Relaxed point defects in YScS3 (Pnma)

Each is one defect in a periodic cell, named by the atoms that it adds and removes. Nearby atoms may have rearranged, and its site needn't be the most stable one. Unless it was free, the lattice is the bulk crystal's, which may come from another functional.

One S vacancy (S35Sc12Y12, charge +2), relaxed in r2SCAN+rVV10:
59
Lattice="6.9995 0 -6.3522 0 -9.4717 0 -6.9995 0 -12.7045" pbc="T T T"
S -2.197 -4.104 -16.996
S -0.294 -7.141 -16.756
Sc -0.205 -0.076 -15.952
Sc 0.001 -4.73 -15.907
Y -2.809 -7.049 -15.662
S 0.433 -2.325 -14.96
S 2.149 -5.575 -14.738
S -1.19 -8.735 -13.8
S -1.318 -5.293 -13.841
S -3.182 -2.351 -13.604
Y -6.3 -7.109 -12.948
Y 0.585 -6.858 -12.763
Sc -3.454 -9.452 -12.714
Sc -3.53 -4.739 -12.742
Sc 3.476 -4.694 -12.731
Y -0.709 -2.38 -12.488
Sc 3.585 -0.014 -12.53
S 3.135 -7.111 -11.855
S -3.819 -7.104 -11.773
S -5.724 -4.099 -11.624
S 1.25 -4.102 -11.622
S 1.299 -0.66 -11.638
S -5.649 -0.633 -11.49
S -2.192 -0.727 -10.662
S -2.209 -4.19 -10.619
S -0.206 -7.061 -10.285
Y -4.177 -2.459 -9.899
Y 2.805 -2.403 -9.742
Sc 0.06 -4.652 -9.464
Sc -0.017 -0.017 -9.536
Y -2.659 -6.805 -9.369
Y 4.205 -7.112 -9.277
S 0.352 -2.324 -8.593
S 2.186 -8.796 -8.43
S 2.241 -5.366 -8.438
S -1.456 -8.687 -7.583
S 5.716 -8.842 -7.452
S 5.709 -5.435 -7.469
S -1.259 -5.27 -7.405
S 3.844 -2.388 -7.254
S -3.201 -2.299 -7.328
Y 0.679 -7.093 -6.622
Sc 3.514 -4.768 -6.351
Sc 3.456 -0.02 -6.385
Y -0.707 -2.477 -6.096
Y 6.308 -2.355 -6.131
S 3.143 -7.135 -5.453
S 1.26 -0.721 -5.261
S 1.289 -4.136 -5.247
S -2.254 -4.118 -4.293
S -2.182 -0.728 -4.256
S 4.722 -0.718 -4.286
S -0.358 -7.134 -4.114
Y 2.752 -2.463 -3.43
Sc 0.058 -9.469 -3.162
Sc -0.026 -4.771 -3.185
S 0.314 -2.388 -2.276
S 2.231 -8.78 -2.052
S 2.201 -5.383 -2.088

One S vacancy (S35Sc12Y12, charge -2), loosely relaxed in r2SCAN+rVV10:
59
Lattice="6.9995 0 -6.3522 0 -9.4717 0 -6.9995 0 -12.7045" pbc="T T T"
S -2.186 -4 -17.023
S -2.186 -0.581 -16.916
S -0.304 -7.114 -16.809
Sc 0.028 -4.753 -15.887
Sc 0.083 -9.456 -15.808
Y -2.757 -7.21 -15.63
S 0.392 -2.391 -14.947
S 2.195 -5.597 -14.796
S -1.31 -5.475 -13.856
S -1.249 -8.86 -13.755
S -3.147 -2.348 -13.644
Y -6.278 -7.06 -12.973
Y 0.7 -7.143 -12.892
Sc 3.451 -9.468 -12.746
Sc -3.494 -9.439 -12.683
Sc -3.491 -4.722 -12.74
Y -0.709 -2.288 -12.468
S 3.177 -7.093 -11.813
S -3.846 -7.076 -11.746
S -5.717 -4.055 -11.625
S 1.276 -4.051 -11.616
S 1.258 -0.616 -11.643
S -5.649 -0.651 -11.527
S -2.162 -3.971 -10.716
S -2.268 -0.556 -10.534
S -0.38 -7.102 -10.395
Y -4.19 -2.349 -9.839
Y 2.765 -2.332 -9.809
Sc -0.039 -4.748 -9.538
Sc 0.015 -0.007 -9.537
Y 4.2 -7.168 -9.3
Y -2.838 -7.407 -9.205
S 0.357 -2.399 -8.587
S 2.231 -8.856 -8.409
S 2.203 -5.44 -8.424
S -1.329 -5.495 -7.505
S 5.67 -5.448 -7.516
S -1.275 -8.923 -7.419
S 5.744 -8.819 -7.398
S -3.206 -2.359 -7.309
S 3.863 -2.355 -7.294
Y 0.704 -7.158 -6.651
Sc -3.533 -4.74 -6.423
Sc 3.489 -4.71 -6.361
Sc 3.518 -9.461 -6.307
Y -0.762 -2.26 -6.11
Y 6.294 -2.248 -6.037
S 3.128 -7.073 -5.415
S 1.281 -3.99 -5.249
S 1.293 -0.631 -5.219
S -2.211 -4.002 -4.35
S -2.26 -0.586 -4.276
S -0.341 -7.094 -4.115
Y 2.791 -2.32 -3.431
Sc -0.024 -4.711 -3.207
Sc -0.033 -0.003 -3.168
S 0.332 -2.367 -2.231
S 2.189 -8.821 -2.051
S 2.224 -5.417 -2.1

One S vacancy (S35Sc12Y12, charge +1, atomic moments summing to 0.4 μB), loosely relaxed in r2SCAN+rVV10:
59
Lattice="6.9995 0 -6.3522 0 -9.4717 0 -6.9995 0 -12.7045" pbc="T T T"
S -2.203 -4.086 -16.995
S -2.228 -0.692 -16.975
S -0.292 -7.126 -16.748
Sc -0.005 -4.724 -15.88
Sc -0.115 -0.043 -15.897
Y -2.798 -7.068 -15.641
S 0.405 -2.337 -14.94
S 2.178 -5.49 -14.753
S -1.26 -8.763 -13.803
S -1.292 -5.349 -13.806
S -3.173 -2.364 -13.605
Y -6.301 -7.113 -12.946
Y 0.666 -7.022 -12.871
Sc -3.482 -9.463 -12.705
Sc -3.516 -4.751 -12.715
Sc 3.48 -4.692 -12.717
Y -0.718 -2.392 -12.454
S -3.838 -7.111 -11.757
S 3.164 -7.082 -11.829
S 1.273 -0.625 -11.665
S -5.725 -4.086 -11.608
S 1.28 -4.068 -11.597
S -5.674 -0.643 -11.51
S -2.216 -4.155 -10.618
S -2.212 -0.697 -10.635
S -0.298 -7.074 -10.383
Y -4.189 -2.438 -9.856
Y 2.798 -2.344 -9.775
Sc -0.006 -9.467 -9.555
Sc 0.031 -4.695 -9.493
Y 4.211 -7.122 -9.287
Y -2.734 -6.986 -9.275
S 0.343 -2.342 -8.623
S 2.211 -8.825 -8.437
S 2.221 -5.412 -8.423
S 5.717 -8.844 -7.451
S -1.355 -8.743 -7.53
S 5.701 -5.44 -7.472
S -1.272 -5.326 -7.424
S 3.842 -2.385 -7.269
S -3.192 -2.308 -7.319
Y 0.7 -7.097 -6.618
Sc 3.508 -4.755 -6.356
Sc 3.479 -0.02 -6.366
Sc -3.479 -9.435 -6.314
Y -0.712 -2.431 -6.116
Y 6.3 -2.35 -6.116
S 3.16 -7.13 -5.445
S 1.27 -0.702 -5.258
S 1.288 -4.103 -5.243
S -2.232 -4.062 -4.292
S -2.214 -0.655 -4.317
S -0.342 -7.119 -4.108
Y 2.773 -2.42 -3.43
Sc -0.022 -4.756 -3.181
Sc 0.022 -0.002 -3.18
S 0.327 -2.381 -2.268
S 2.216 -8.795 -2.059
S 2.204 -5.396 -2.069

One S vacancy (S35Sc12Y12, charge -1, atomic moments summing to 0.6 μB), loosely relaxed in r2SCAN+rVV10:
59
Lattice="6.9995 0 -6.3522 0 -9.4717 0 -6.9995 0 -12.7045" pbc="T T T"
S -2.184 -4.029 -17.023
S -2.192 -0.614 -16.931
S -0.312 -7.122 -16.792
Sc 0.023 -4.756 -15.881
Sc 0.052 -0.004 -15.813
Y -2.773 -7.175 -15.627
S 0.39 -2.39 -14.941
S 2.193 -5.591 -14.788
S -1.253 -8.853 -13.754
S -1.31 -5.458 -13.848
S -3.163 -2.344 -13.627
Y -6.282 -7.054 -12.957
Y 0.694 -7.129 -12.896
Sc 3.468 -9.454 -12.732
Sc -3.505 -9.436 -12.682
Sc -3.488 -4.726 -12.74
Y -0.71 -2.294 -12.462
S -3.839 -7.078 -11.753
S 3.171 -7.095 -11.808
S -5.716 -4.07 -11.62
S 1.274 -4.054 -11.62
S 1.277 -0.623 -11.63
S -5.664 -0.65 -11.53
S -2.175 -3.982 -10.709
S -2.27 -0.563 -10.544
S -0.383 -7.103 -10.399
Y -4.196 -2.355 -9.832
Y 2.776 -2.359 -9.794
Sc 0.011 -9.47 -9.532
Sc -0.037 -4.74 -9.545
Y 4.198 -7.142 -9.293
Y -2.84 -7.371 -9.204
S 0.343 -2.386 -8.613
S 2.224 -8.835 -8.408
S 2.203 -5.42 -8.432
S -1.328 -5.478 -7.507
S 5.685 -5.428 -7.509
S -1.265 -8.903 -7.419
S 5.738 -8.812 -7.42
S -3.198 -2.352 -7.304
S 3.86 -2.351 -7.279
Y 0.703 -7.127 -6.634
Sc -3.526 -4.737 -6.416
Sc 3.495 -4.716 -6.37
Sc 3.517 -9.457 -6.319
Y -0.741 -2.288 -6.122
Y 6.303 -2.291 -6.059
S 3.147 -7.081 -5.426
S 1.278 -4.017 -5.266
S 1.297 -0.645 -5.225
S -2.208 -4.022 -4.347
S -2.252 -0.611 -4.28
S -0.34 -7.097 -4.107
Y 2.794 -2.358 -3.437
Sc -0.016 -4.716 -3.21
Sc -0.016 0.001 -3.172
S 0.335 -2.365 -2.246
S 2.223 -5.403 -2.1
S 2.186 -8.797 -2.045

One Y vacancy (S36Sc12Y11, charge -3), loosely relaxed in r2SCAN+rVV10:
59
Lattice="6.9995 0 -6.3522 0 -9.4717 0 -6.9995 0 -12.7045" pbc="T T T"
S -2.201 -4.072 -17.01
S -2.201 -0.665 -17.005
S -0.35 -7.105 -16.827
Sc 0.052 -9.41 -15.796
Sc 0.049 -4.8 -15.795
Y -2.752 -7.109 -15.566
S 0.292 -2.37 -15.002
S -1.336 -8.813 -13.836
S -1.335 -5.411 -13.837
S -3.202 -2.369 -13.639
Y -6.269 -7.104 -12.95
Sc -3.457 -9.461 -12.726
Sc 3.393 -9.417 -12.702
Sc 3.39 -4.796 -12.701
Sc -3.457 -4.746 -12.73
Y -0.707 -2.363 -12.488
S -3.825 -7.105 -11.764
S 3.095 -7.106 -11.841
S -5.737 -4.089 -11.617
S -5.737 -0.645 -11.619
S 1.289 -4.01 -11.549
S 1.292 -0.722 -11.55
S -2.169 -4.016 -10.69
S -2.171 -0.715 -10.683
S -0.316 -7.102 -10.285
Y 2.752 -2.368 -9.798
Y -4.203 -2.369 -9.717
Sc -0.022 -4.753 -9.554
Sc -0.022 -9.453 -9.549
Y 4.179 -7.104 -9.405
Y -2.763 -7.11 -9.214
S -4.625 -9.008 -8.595
S -4.62 -5.198 -8.595
S 0.336 -2.368 -8.563
S 2.227 -8.816 -8.427
S 2.227 -5.392 -8.422
S 5.699 -8.776 -7.488
S 5.699 -5.439 -7.489
S -1.292 -8.873 -7.41
S -1.292 -5.336 -7.414
S 3.852 -2.369 -7.274
S -3.192 -2.368 -7.198
Y 0.687 -7.102 -6.725
Sc 3.509 -9.461 -6.348
Sc 3.509 -4.749 -6.349
Y -0.76 -2.374 -6.095
Y 6.303 -2.369 -6.059
S 3.121 -7.106 -5.414
S 1.297 -4.048 -5.237
S 1.299 -0.694 -5.24
S -2.235 -4.09 -4.27
S -2.233 -0.655 -4.268
S -0.314 -7.106 -4.147
Y 2.804 -2.366 -3.448
Sc -0.012 -9.467 -3.192
Sc -0.011 -4.745 -3.19
S 0.325 -2.371 -2.266
S 2.187 -8.793 -2.072
S 2.188 -5.421 -2.069

One Y vacancy (S36Sc12Y11, charge -2, atomic moments summing to 0.6 μB), loosely relaxed in r2SCAN+rVV10:
59
Lattice="6.9995 0 -6.3522 0 -9.4717 0 -6.9995 0 -12.7045" pbc="T T T"
S -2.2 -4.092 -16.99
S -2.203 -0.635 -16.975
S -0.342 -7.099 -16.865
Sc 0.072 -9.397 -15.833
Sc 0.073 -4.807 -15.832
Y -2.83 -7.106 -15.712
S 0.257 -2.361 -14.952
S -1.35 -5.629 -13.86
S -1.334 -8.556 -13.85
S -3.083 -2.37 -13.661
Y -6.278 -7.112 -12.992
Sc -3.471 -9.446 -12.718
Sc 3.398 -9.419 -12.689
Sc -3.484 -4.751 -12.712
Sc 3.398 -4.8 -12.691
Y -0.65 -2.373 -12.366
S -3.844 -7.103 -11.752
S 3.092 -7.108 -11.843
S -5.718 -4.055 -11.61
S -5.722 -0.658 -11.617
S 1.295 -4.036 -11.532
S 1.296 -0.706 -11.532
S -2.172 -4.033 -10.693
S -2.171 -0.699 -10.695
S -0.325 -7.106 -10.267
Y 2.751 -2.369 -9.789
Y -4.202 -2.364 -9.683
Sc -0.022 -9.449 -9.528
Sc -0.023 -4.763 -9.534
Y 4.181 -7.112 -9.408
Y -2.769 -7.112 -9.192
S -4.632 -9.022 -8.587
S -4.633 -5.188 -8.589
S 0.321 -2.372 -8.575
S 2.226 -8.825 -8.432
S 2.227 -5.391 -8.43
S 5.707 -8.797 -7.482
S 5.704 -5.433 -7.486
S -1.302 -8.884 -7.403
S -1.305 -5.337 -7.412
S 3.854 -2.369 -7.26
S -3.198 -2.37 -7.18
Y 0.662 -7.104 -6.745
Sc 3.502 -9.468 -6.362
Sc 3.504 -4.742 -6.366
Y -0.756 -2.369 -6.096
Y 6.298 -2.362 -6.07
S 3.101 -7.106 -5.487
S 1.302 -4.047 -5.236
S 1.308 -0.699 -5.237
S -2.234 -4.086 -4.268
S -2.235 -0.656 -4.258
S -0.301 -7.11 -4.138
Y 2.797 -2.369 -3.448
Sc -0.021 -4.741 -3.199
Sc -0.019 -0.007 -3.2
S 0.343 -2.374 -2.25
S 2.195 -8.812 -2.076
S 2.194 -5.402 -2.069

One Sc vacancy (S36Sc11Y12, charge -3), relaxed in r2SCAN+rVV10:
59
Lattice="6.9995 0 -6.3522 0 -9.4717 0 -6.9995 0 -12.7045" pbc="T T T"
S -2.197 -3.92 -17.025
S -2.265 -0.536 -16.98
S -0.305 -7.029 -16.81
Sc 0.001 -4.735 -15.883
Y -2.613 -7.395 -15.623
S 0.302 -2.443 -14.95
S 2.26 -8.937 -14.786
S 2.194 -5.553 -14.739
S -1.323 -5.555 -13.854
S -1.29 -9.012 -13.775
S -3.187 -2.398 -13.639
Y 0.665 -7.335 -13.105
Y -6.285 -7.25 -12.861
Sc 3.438 -4.783 -12.719
Sc -3.499 -4.737 -12.707
Sc -3.499 0.001 -12.706
Y -0.713 -2.221 -12.547
S -3.81 -7.074 -11.769
S 3.119 -7.133 -11.778
S 1.29 -3.98 -11.597
S -5.671 -3.917 -11.558
S 1.322 -0.631 -11.563
S -5.706 -0.46 -11.637
S -2.229 -3.906 -10.669
S -2.209 -0.567 -10.583
S -0.332 -7.064 -10.481
Y 2.797 -2.423 -9.771
Y -4.388 -2.079 -9.785
Sc -0.075 -4.68 -9.604
Sc 0.014 -9.424 -9.523
Y -2.818 -7.235 -9.264
Y 4.202 -7.049 -9.284
S 0.345 -2.336 -8.591
S 2.207 -8.732 -8.41
S 2.207 -5.321 -8.426
S 5.68 -8.843 -7.497
S 5.712 -5.492 -7.463
S -1.299 -5.386 -7.491
S -1.236 -8.781 -7.423
S -3.152 -2.407 -7.286
S 3.881 -2.339 -7.276
Y 0.733 -7.019 -6.619
Sc -3.479 -0.03 -6.404
Sc 3.479 -9.438 -6.306
Sc 3.562 -4.692 -6.342
Y -0.729 -2.455 -6.084
Y 6.337 -2.139 -5.949
S 3.154 -7.065 -5.417
S 1.24 -0.694 -5.285
S 1.303 -4.087 -5.216
S -2.209 -4.152 -4.28
S -2.209 -0.74 -4.299
S -0.345 -7.137 -4.113
Y 2.816 -2.24 -3.439
Sc -0.014 -0.052 -3.187
Sc 0.075 -4.79 -3.104
S 0.331 -2.409 -2.222
S 2.206 -8.907 -2.124
S 2.228 -5.568 -2.039

One Sc vacancy (S36Sc11Y12, charge -2, atomic moments summing to 0.7 μB), relaxed in r2SCAN+rVV10:
59
Lattice="6.9995 0 -6.3522 0 -9.4717 0 -6.9995 0 -12.7045" pbc="T T T"
S -2.188 -3.949 -17.019
S -2.262 -0.556 -16.968
S -0.273 -7.057 -16.823
Sc 0.001 -4.736 -15.881
Y -2.647 -7.381 -15.654
S 0.273 -2.415 -14.939
S 2.266 -8.916 -14.793
S 2.191 -5.522 -14.743
S -1.325 -5.561 -13.863
S -1.281 -9.014 -13.804
S -3.184 -2.395 -13.629
Y 0.687 -7.31 -13.093
Y -6.279 -7.233 -12.93
Sc 3.447 -4.777 -12.706
Sc -3.5 -4.737 -12.705
Sc -3.5 -0.001 -12.705
Y -0.721 -2.239 -12.482
S -3.815 -7.079 -11.782
S 3.126 -7.131 -11.786
S 1.282 -3.99 -11.601
S 1.317 -0.628 -11.568
S -5.719 -0.457 -11.606
S -5.673 -3.911 -11.548
S -2.236 -3.924 -10.656
S -2.209 -0.559 -10.591
S -0.335 -7.065 -10.493
Y 2.796 -2.425 -9.774
Y -4.352 -2.092 -9.757
Sc -0.066 -4.688 -9.592
Sc 0.026 -9.414 -9.514
Y -2.802 -7.217 -9.266
Y 4.206 -7.049 -9.287
S 0.339 -2.334 -8.604
S 2.211 -8.73 -8.405
S 2.211 -5.322 -8.427
S 5.681 -8.845 -7.489
S 5.713 -5.483 -7.456
S -1.303 -5.382 -7.488
S -1.241 -8.775 -7.427
S -3.16 -2.403 -7.282
S 3.875 -2.343 -7.275
Y 0.725 -7.019 -6.615
Sc -3.472 -0.026 -6.397
Sc 3.474 -9.45 -6.307
Sc 3.55 -4.694 -6.349
Y -0.727 -2.452 -6.093
Y 6.313 -2.162 -5.967
S 3.16 -7.071 -5.426
S 1.239 -0.696 -5.279
S 1.3 -4.091 -5.217
S -2.209 -4.152 -4.278
S -2.21 -0.745 -4.299
S -0.337 -7.138 -4.104
Y 2.803 -2.255 -3.441
Sc -0.027 -0.056 -3.192
Sc 0.066 -4.787 -3.111
S 0.334 -2.407 -2.216
S 2.21 -8.915 -2.115
S 2.238 -5.549 -2.05

One interstitial S atom (S37Sc12Y12, charge -2), loosely relaxed in r2SCAN+rVV10:
61
Lattice="6.9995 0 -6.3522 0 -9.4717 0 -6.9995 0 -12.7045" pbc="T T T"
S -2.164 -4.196 -17.049
S -2.209 -0.776 -17
S -0.292 -7.204 -16.888
Sc 0.336 -4.866 -15.984
Sc 0.043 -0.067 -16.021
Y -2.722 -6.94 -15.646
S 0.456 -2.445 -15.177
S 2.244 -8.951 -14.821
S 1.879 -5.787 -14.184
S -1.28 -8.957 -13.95
S -1.29 -5.455 -13.85
S -3.136 -2.353 -13.704
Y -6.277 -6.978 -13.055
Sc -3.541 -0.003 -12.827
Y 0.502 -7.359 -12.712
Y -0.558 -2.112 -12.717
Sc 3.438 -4.763 -12.595
Sc -3.481 -4.633 -12.551
S -6.091 -4.357 -12.128
S -3.793 -7.144 -11.942
S 3.108 -7.111 -11.662
S -5.635 -0.808 -11.679
S 1.395 -3.782 -11.52
S 1.276 -0.455 -11.549
S -1.774 -3.527 -10.916
S -2.145 -0.355 -10.736
S -0.43 -6.924 -10.27
S -4.152 -4.654 -10.086
Y 2.796 -2.248 -9.748
Y -3.934 -2.069 -9.711
Sc 0.002 -4.518 -9.547
Sc -0.067 -9.354 -9.445
Y 4.198 -7.218 -9.254
Y -3.022 -6.985 -9.289
S 2.208 -5.378 -8.469
S 0.364 -2.217 -8.504
S 2.178 -8.795 -8.354
S 5.575 -5.522 -7.628
S -1.357 -5.22 -7.495
S 5.739 -8.861 -7.437
S -1.326 -8.643 -7.41
S 3.803 -2.384 -7.254
S -3.179 -2.32 -7.162
Y 0.676 -6.904 -6.658
Sc 3.52 -4.79 -6.395
Sc -3.463 -9.401 -6.338
Sc 3.494 -0.014 -6.302
Y 6.256 -2.387 -6.142
Y -0.727 -2.414 -6.032
S 3.124 -7.132 -5.442
S 1.24 -4.185 -5.332
S 1.33 -0.794 -5.196
S -2.198 -0.603 -4.256
S -2.212 -4.005 -4.244
S -0.343 -7.128 -4.132
Y 2.816 -2.572 -3.462
Sc -0.014 -4.778 -3.212
Sc 0.06 -0.011 -3.165
S 0.321 -2.385 -2.323
S 2.275 -5.276 -2.174
S 2.221 -8.676 -2.142

One interstitial S atom (S37Sc12Y12, charge -1, atomic moments summing to 0.7 μB), relaxed in r2SCAN+rVV10:
61
Lattice="6.9995 0 -6.3522 0 -9.4717 0 -6.9995 0 -12.7045" pbc="T T T"
S -2.153 -4.163 -17.055
S -2.208 -0.745 -17.015
S -0.274 -7.182 -16.873
Sc 0.271 -4.837 -15.987
Sc 0.023 -0.06 -16.018
Y -2.731 -6.984 -15.671
S 0.434 -2.439 -15.145
S 2.231 -8.962 -14.806
S 1.93 -5.754 -14.246
S -1.292 -8.957 -13.939
S -1.286 -5.466 -13.874
S -3.147 -2.351 -13.715
Y -6.267 -6.965 -13.043
Sc -3.551 -9.468 -12.816
Y 0.518 -7.372 -12.753
Y -0.604 -2.136 -12.687
Sc -3.466 -4.668 -12.649
Sc 3.467 -4.743 -12.581
S -5.981 -4.288 -12.059
S -3.779 -7.126 -11.921
S 3.099 -7.104 -11.689
S -5.651 -0.777 -11.672
S 1.264 -0.479 -11.57
S 1.345 -3.819 -11.537
S -1.909 -3.61 -10.909
S -2.166 -0.384 -10.711
S -0.401 -6.961 -10.305
S -4.127 -4.742 -9.817
Y 2.781 -2.263 -9.755
Y -3.998 -2.066 -9.698
Sc -0.043 -9.379 -9.454
Sc -0.015 -4.555 -9.547
Y 4.205 -7.169 -9.258
Y -2.933 -7.118 -9.278
S 2.201 -5.365 -8.47
S 0.34 -2.247 -8.531
S 2.187 -8.783 -8.382
S 5.619 -5.462 -7.597
S -1.365 -5.278 -7.508
S 5.739 -8.823 -7.442
S -1.304 -8.697 -7.402
S 3.802 -2.364 -7.265
S -3.175 -2.329 -7.164
Y 0.685 -6.926 -6.651
Sc 3.522 -4.763 -6.399
Sc 3.498 -9.466 -6.329
Sc -3.463 -9.416 -6.321
Y 6.262 -2.385 -6.168
Y -0.715 -2.374 -6.032
S 3.14 -7.11 -5.461
S 1.248 -4.153 -5.337
S 1.326 -0.743 -5.21
S -2.214 -4.005 -4.243
S -2.205 -0.606 -4.248
S -0.349 -7.106 -4.136
Y 2.815 -2.525 -3.489
Sc 0.05 -9.458 -3.167
Sc 0.001 -4.756 -3.221
S 0.331 -2.367 -2.336
S 2.282 -5.29 -2.184
S 2.217 -8.675 -2.132

One interstitial Y atom (S36Sc12Y13, charge +3), loosely relaxed in r2SCAN+rVV10:
61
Lattice="6.9995 0 -6.3522 0 -9.4717 0 -6.9995 0 -12.7045" pbc="T T T"
S -2.207 -0.732 -17.041
S -2.251 -4.187 -16.944
S -0.179 -7.117 -16.64
Sc -0.038 -0.146 -16.06
Sc -0.028 -4.625 -15.968
Y -2.819 -7.058 -15.752
S 0.368 -2.376 -14.959
S -1.309 -8.883 -13.951
Y 0.994 -7.155 -13.94
S -3.097 -2.441 -13.752
S -1.227 -5.466 -13.749
Y -6.341 -7.153 -12.983
Sc -3.66 -0.216 -12.881
Sc -3.604 -4.671 -12.729
Sc 3.395 -4.626 -12.589
Sc 3.401 -0.121 -12.633
Y -0.662 -2.374 -12.438
S 3.021 -7.107 -12.134
Y -1.518 -7.363 -11.859
S -5.764 -0.73 -11.726
S -3.961 -7.118 -11.607
S -5.73 -4.029 -11.627
S 1.255 -4.009 -11.46
S 1.193 -0.607 -11.536
S -2.157 -0.56 -10.797
S -2.16 -4.089 -10.708
S 4.698 -4.122 -10.524
Y -4.155 -2.347 -9.76
S -0.208 -7.093 -9.742
Y 2.764 -2.347 -9.682
Y 4.172 -7.104 -9.355
Sc -0.026 -4.6 -9.373
Sc -0.016 -0.126 -9.359
S -4.646 -9.08 -8.629
Y -2.681 -7.078 -8.581
S -4.671 -5.164 -8.562
S 2.237 -8.862 -8.456
S 2.218 -5.405 -8.416
S 0.352 -2.366 -8.417
S 5.68 -8.804 -7.492
S 5.716 -5.414 -7.431
S -1.289 -8.96 -7.253
S -3.145 -2.376 -7.259
S -1.275 -5.228 -7.226
S 3.759 -2.413 -7.188
Y 0.702 -7.113 -6.648
Sc 3.474 -4.796 -6.355
Sc 3.481 -0.026 -6.38
Y 6.236 -2.449 -6.244
Y -0.747 -2.412 -5.938
S 3.146 -7.152 -5.472
S 1.286 -4.13 -5.218
S 1.282 -0.674 -5.245
S -2.293 -0.651 -4.221
S -0.386 -7.116 -4.134
Y 2.737 -2.401 -3.557
Sc -0.03 -9.466 -3.21
Sc -0.019 -4.784 -3.171
S 0.314 -2.385 -2.344
S 2.204 -8.771 -2.135
S 2.184 -5.469 -2.033

One interstitial Y atom (S36Sc12Y13, charge +2, atomic moments summing to 0.8 μB), loosely relaxed in r2SCAN+rVV10:
61
Lattice="6.9995 0 -6.3522 0 -9.4717 0 -6.9995 0 -12.7045" pbc="T T T"
S -2.25 -4.169 -16.965
S -0.188 -7.119 -16.645
Sc -0.037 -0.136 -16.036
Sc -0.028 -4.645 -15.936
Y -2.818 -7.058 -15.739
S 0.357 -2.376 -14.958
S -1.342 -8.901 -13.976
Y 0.952 -7.149 -13.854
S -1.278 -5.441 -13.799
S -3.132 -2.436 -13.72
Y -6.327 -7.132 -12.962
Sc -3.646 -0.188 -12.868
Sc -3.584 -4.711 -12.725
Sc 3.4 -4.637 -12.608
Sc 3.397 -0.114 -12.648
Y -0.676 -2.383 -12.448
S 3.054 -7.108 -12.116
Y -1.41 -7.35 -11.869
S -5.761 -0.732 -11.714
S -3.931 -7.124 -11.617
S -5.733 -4.05 -11.625
S 1.258 -4.011 -11.468
S 1.191 -0.614 -11.541
S -2.15 -0.578 -10.792
S -2.149 -4.093 -10.704
Y -4.17 -2.36 -9.758
S -0.196 -7.098 -9.693
Y 2.765 -2.341 -9.7
Y 4.174 -7.112 -9.369
Sc -0.023 -4.606 -9.377
Sc -0.025 -0.129 -9.364
S -4.646 -9.09 -8.622
Y -2.743 -7.085 -8.648
S -4.663 -5.148 -8.561
S 2.243 -8.873 -8.459
S 2.229 -5.403 -8.421
S 0.368 -2.369 -8.417
S 5.68 -8.783 -7.489
S 5.711 -5.417 -7.439
S -1.295 -8.958 -7.263
S -3.141 -2.376 -7.256
S -1.279 -5.238 -7.239
S 3.775 -2.411 -7.213
Y 0.691 -7.117 -6.677
Sc 3.472 -4.791 -6.354
Sc 3.486 -0.027 -6.38
Y 6.243 -2.46 -6.211
Y -0.75 -2.403 -5.947
S 3.131 -7.149 -5.469
S 1.289 -4.111 -5.215
S 1.285 -0.677 -5.237
S 4.793 -0.744 -4.349
S -2.296 -4.112 -4.182
S -2.289 -0.646 -4.225
S -0.384 -7.11 -4.148
Y 2.743 -2.397 -3.529
Sc -0.032 -9.458 -3.201
Sc -0.02 -4.778 -3.171
S 0.304 -2.378 -2.335
S 2.194 -8.765 -2.128
S 2.181 -5.464 -2.039

One interstitial Sc atom (S36Sc13Y12, charge +3), relaxed in r2SCAN+rVV10:
61
Lattice="6.9995 0 -6.3522 0 -9.4717 0 -6.9995 0 -12.7045" pbc="T T T"
S -2.203 -0.731 -17.044
S -2.257 -4.202 -16.926
S -0.285 -7.14 -16.693
Sc -0.036 -0.086 -15.996
Sc -0.04 -4.74 -15.853
Y -2.852 -7.068 -15.758
S 2.278 -8.949 -14.86
S 0.337 -2.406 -14.94
S 2.219 -5.341 -14.736
S -1.332 -8.983 -13.898
S -3.066 -2.522 -13.782
S -1.318 -5.636 -13.658
Y 1.023 -7.213 -13.249
Y -6.38 -7.116 -12.965
Sc -3.73 -0.368 -12.919
Sc -3.603 -4.691 -12.647
Sc 3.487 -4.659 -12.605
Y -0.658 -2.306 -12.423
Sc -1.829 -7.544 -12.039
S 3.263 -7.108 -11.909
S -5.773 -0.753 -11.656
S 1.29 -0.577 -11.616
S -4.042 -7.077 -11.506
S -5.734 -4.079 -11.518
S 1.297 -3.989 -11.544
S -2.215 -0.474 -10.803
S -2.204 -3.959 -10.66
S -0.231 -7.036 -10.346
Y -4.199 -2.292 -9.725
Y 2.793 -2.329 -9.737
Sc -0.003 -4.598 -9.469
Sc 0.037 -0.006 -9.49
Y 4.212 -7.06 -9.285
Y -2.753 -7.052 -8.867
S 0.325 -2.307 -8.574
S 2.229 -8.804 -8.474
S 2.178 -5.41 -8.42
S 5.681 -8.79 -7.497
S -1.258 -8.825 -7.431
S 5.717 -5.354 -7.412
S -1.254 -5.312 -7.386
S -3.109 -2.378 -7.278
S 3.784 -2.404 -7.227
Y 0.704 -7.099 -6.573
Sc 3.463 -4.777 -6.363
Sc 3.493 -0.029 -6.403
Sc -3.458 -0.087 -6.329
Y 6.24 -2.508 -6.16
Y -0.683 -2.409 -6.036
S 3.175 -7.143 -5.504
S 1.279 -0.651 -5.267
S 1.285 -4.126 -5.226
S -2.207 -0.69 -4.278
S -2.23 -4.083 -4.208
S -0.336 -7.096 -4.069
Y 2.755 -2.394 -3.574
Sc -0.02 -0.003 -3.195
Sc 0.011 -4.744 -3.14
S 0.375 -2.367 -2.266
S 2.202 -8.77 -2.11
S 2.183 -5.466 -1.985
